Relaxed crystal structures

PtTiSF6 (Pmmn), relaxed in r2SCAN+U+rVV10:
{"group": "Pmmn", "origin": 2, "cell": {"a": 3.827, "b": 8.234, "c": 8.599}, "sites": [["Pt", "2a", 0.25, 0.25, 0.0242], ["Ti", "2a", 0.25, 0.25, 0.4202], ["S", "2b", 0.25, 0.75, 0.0898], ["F", "2b", 0.25, 0.75, 0.2723], ["F", "2b", 0.25, 0.75, 0.6004], ["F", "4e", 0.25, 0.0916, 0.5579], ["F", "4e", 0.25, 0.1, 0.2424]]}

PtTiSF6 (C2221), relaxed in r2SCAN+U+rVV10:
{"group": "C222_1", "cell": {"a": 88.101, "b": 4.692, "c": 4.69}, "sites": [["S", "4b", 0, 0.7506, 0.25], ["Pt", "4a", 0.0182, 0.5, 0], ["Pt", "4a", 0.0183, 0, 0.5], ["S", "8c", 0.0361, 0.749, 0.2489], ["Pt", "4a", 0.0525, 0, 0], ["Pt", "4a", 0.0525, 0.5, 0.5], ["F", "8c", 0.0674, 0.7393, 0.2394], ["F", "8c", 0.0849, 0.7961, 0.7042], ["Ti", "4a", 0.0974, 0, 0.5], ["F", "8c", 0.1015, 0.7184, 0.2187], ["F", "8c", 0.1144, 0.7826, 0.7177], ["Ti", "4a", 0.1184, 0.5, 0], ["F", "8c", 0.1312, 0.6995, 0.1999], ["F", "8c", 0.1487, 0.8003, 0.7002], ["Ti", "4a", 0.1615, 0, 0.5], ["F", "8c", 0.1655, 0.7174, 0.218], ["F", "8c", 0.1785, 0.7831, 0.7175], ["Ti", "4a", 0.1824, 0.5, 0], ["F", "8c", 0.1953, 0.6977, 0.1984], ["F", "8c", 0.215, 0.8325, 0.6688], ["S", "4a", 0.2276, 0, 0.5], ["F", "8c", 0.2276, 0.238, 0.7364], ["F", "8c", 0.2402, 0.8328, 0.6684]]}

PtTiSF6 (I-42d), relaxed in r2SCAN+U+rVV10:
{"group": "I-42d", "cell": {"a": 10.571, "c": 18.707}, "sites": [["Pt", "16e", 0.1509, 0.044, 0.0615], ["S", "16e", 0.1419, 0.0416, 0.9399], ["Ti", "16e", 0.379, 0.7623, 0.005], ["F", "16e", 0.3141, 0.9403, 0.0446], ["F", "16e", 0.2187, 0.7715, 0.9421], ["F", "16e", 0.4442, 0.8678, 0.9215], ["F", "16e", 0.512, 0.8008, 0.0559], ["F", "16e", 0.4312, 0.6329, 0.9549], ["F", "16e", 0.2756, 0.6851, 0.0662]]}

PtTiSF6 (P-1), relaxed in r2SCAN+U+rVV10:
{"group": "P-1", "cell": {"a": 4.787, "b": 5.845, "c": 37.359, "alpha": 80.79, "beta": 90.02, "gamma": 89.98}, "sites": [["S", "2i", 0.0036, 0.25, 0], ["Pt", "2i", 0.2492, 0.4658, 0.0357], ["Pt", "2i", 0.7517, 0.9657, 0.0358], ["S", "2i", 0.5049, 0.1825, 0.0708], ["S", "2i", 0.4958, 0.6823, 0.0709], ["Pt", "2i", 0.238, 0.9058, 0.1004], ["Pt", "2i", 0.7625, 0.4053, 0.1005], ["F", "2i", 0.0147, 0.1375, 0.1258], ["F", "2i", -0.0119, 0.6357, 0.1262], ["F", "2i", 0.4166, 0.5639, 0.1729], ["F", "2i", 0.5428, 1.0673, 0.1656], ["Ti", "2i", 0.1557, 0.5262, 0.2072], ["Ti", "2i", 0.6534, 1.0216, 0.2115], ["F", "2i", 0.42, 0.7732, 0.2262], ["F", "2i", 0.414, 0.24, 0.2256], ["F", "2i", -0.0837, 0.3075, 0.1927], ["F", "2i", 0.924, 0.7816, 0.1933], ["F", "2i", 0.0607, 0.4807, 0.2532], ["F", "2i", 0.8965, 0.9898, 0.2479], ["F", "2i", 0.3956, 0.9401, 0.2951], ["F", "2i", 0.5636, 0.4429, 0.2875], ["Ti", "2i", 0.1541, 0.898, 0.3317], ["Ti", "2i", 0.6551, 0.3954, 0.3338], ["F", "2i", 0.4136, 0.15, 0.349], ["F", "2i", 0.4166, 0.6157, 0.3482], ["F", "2i", -0.0848, 0.6808, 0.3169], ["F", "2i", 0.9127, 0.1449, 0.3172], ["F", "2i", 0.0671, 0.8505, 0.378], ["F", "2i", 0.8925, 0.3584, 0.3706], ["F", "2i", 0.3787, 0.378, 0.417], ["S", "2i", 0.2446, 0.325, 0.456], ["F", "2i", 0.113, 0.2715, 0.4951], ["F", "2i", 0.3815, 0.5524, 0.4657], ["F", "2i", 0.1086, 0.0986, 0.4461], ["F", "2i", 0.5131, 0.1833, 0.4703], ["F", "2i", -0.0224, 0.4674, 0.4418]]}

PtTiSF6 (C2221), relaxed in r2SCAN+U+rVV10:
{"group": "C222_1", "cell": {"a": 66.624, "b": 4.695, "c": 4.684}, "sites": [["Pt", "4b", 0, 0.2572, 0.25], ["Pt", "8c", 0.0244, 0.7496, 0.2493], ["S", "8c", 0.035, 0.2415, 0.2521], ["F", "8c", 0.0752, 0.6663, 0.1702], ["S", "4a", 0.092, 0.5, 0], ["F", "8c", 0.0918, 0.2605, 0.2351], ["F", "8c", 0.1085, 0.6662, 0.1701], ["F", "8c", 0.1344, 0.804, 0.6992], ["Ti", "4a", 0.1517, 0, 0.5], ["F", "8c", 0.1566, 0.7151, 0.2184], ["F", "8c", 0.1739, 0.7844, 0.7189], ["Ti", "4a", 0.1791, 0.5, 0], ["F", "8c", 0.196, 0.6987, 0.2021], ["F", "8c", 0.2192, 0.8016, 0.7015], ["Ti", "4a", 0.2362, 0, 0.5], ["F", "8c", 0.2414, 0.7162, 0.2189]]}

PtTiSF6 (P21), relaxed in r2SCAN+U+rVV10:
{"group": "P2_1", "cell": {"a": 7.32, "b": 7.352, "c": 4.798, "beta": 81.81}, "sites": [["Pt", "2a", -0.0005, 0, -0.0012], ["Ti", "2a", 0.4995, 0.0048, 0.0031], ["S", "2a", 0.9666, 0.2493, 0.2919], ["F", "2a", 0.1649, 0.2479, 0.4081], ["F", "2a", 0.2669, 0.0602, 0.8784], ["F", "2a", 0.7317, 0.9404, 0.1189], ["F", "2a", 0.5247, 0.2492, 0.1288], ["F", "2a", 0.6157, 0.0577, 0.6608], ["F", "2a", 0.3753, 0.9277, 0.3283]]}

PtTiSF6 (C2), relaxed in r2SCAN+U+rVV10:
{"group": "C2", "cell": {"a": 4.679, "b": 68.686, "c": 4.68, "beta": 88.75}, "sites": [["Pt", "2b", 0, 0, 0.5], ["Pt", "2a", 0.5, 0.0001, 0], ["S", "4c", 0.7508, 0.0231, 0.2512], ["S", "4c", 0.7493, 0.977, 0.2502], ["Pt", "2a", 0, 0.0443, 0], ["Pt", "2b", 0.5, 0.0444, 0.5], ["Pt", "2a", 0, 0.9558, 0], ["Pt", "2b", 0.5, 0.9556, 0.5], ["F", "4c", 0.7601, 0.0637, 0.2596], ["F", "4c", 0.7534, 0.9364, 0.2457], ["S", "2a", 0.5, 0.0958, 0], ["F", "4c", 0.2435, 0.0965, 0.2575], ["F", "4c", 0.6773, 0.1104, 0.1765], ["F", "4c", 0.7973, 0.1377, 0.7021], ["Ti", "2b", 0, 0.1541, 0.5], ["F", "4c", 0.7192, 0.1592, 0.2185], ["F", "4c", 0.7846, 0.176, 0.7146], ["Ti", "2a", 0.5, 0.1809, 0], ["F", "4c", 0.6987, 0.1974, 0.1979], ["F", "4c", 0.7966, 0.2201, 0.7027], ["Ti", "2b", 0, 0.2364, 0.5], ["F", "4c", 0.7198, 0.2417, 0.219], ["F", "4c", 0.7845, 0.2584, 0.7147], ["Ti", "2a", 0.5, 0.2634, 0], ["F", "4c", 0.6985, 0.2798, 0.1978], ["F", "4c", 0.7965, 0.3025, 0.7028], ["Ti", "2b", 0, 0.3189, 0.5], ["F", "4c", 0.7197, 0.3241, 0.219], ["F", "4c", 0.7852, 0.3409, 0.7142], ["Ti", "2a", 0.5, 0.3457, 0], ["F", "4c", 0.6971, 0.3623, 0.1966], ["F", "4c", 0.819, 0.3893, 0.681], ["F", "4c", 0.2507, 0.4032, 0.7506], ["S", "2b", 0, 0.4039, 0.5]]}

PtTiSF6 (P-1), relaxed in r2SCAN+U+rVV10:
{"group": "P-1", "cell": {"a": 8.353, "b": 8.424, "c": 9.433, "alpha": 110.52, "beta": 90.15, "gamma": 117.9}, "sites": [["Pt", "2i", 0.0378, 0.2344, 0.0753], ["Pt", "2i", 0.3408, 0.1027, 0.8713], ["Ti", "2i", 0.2487, 0.5073, 0.8027], ["Ti", "2i", 0.4316, 0.6897, 0.409], ["S", "2i", 0.0929, 0.831, 0.727], ["S", "2i", 0.2016, 0.0757, 0.0668], ["F", "2i", 0.0208, 0.0966, 0.3438], ["F", "2i", 0.0717, 0.3796, 0.6385], ["F", "2i", 0.1223, 0.3032, 0.8821], ["F", "2i", 0.1218, 0.6298, 0.929], ["F", "2i", 0.2464, 0.5131, 0.2025], ["F", "2i", 0.2793, 0.7718, 0.486], ["F", "2i", 0.3347, 0.468, 0.4382], ["F", "2i", 0.374, 0.1501, 0.4389], ["F", "2i", 0.3795, 0.7248, 0.7686], ["F", "2i", 0.3939, 0.3946, 0.7176], ["F", "2i", 0.4333, 0.6359, 0.9954], ["F", "2i", 0.4862, 0.1333, 0.7002]]}
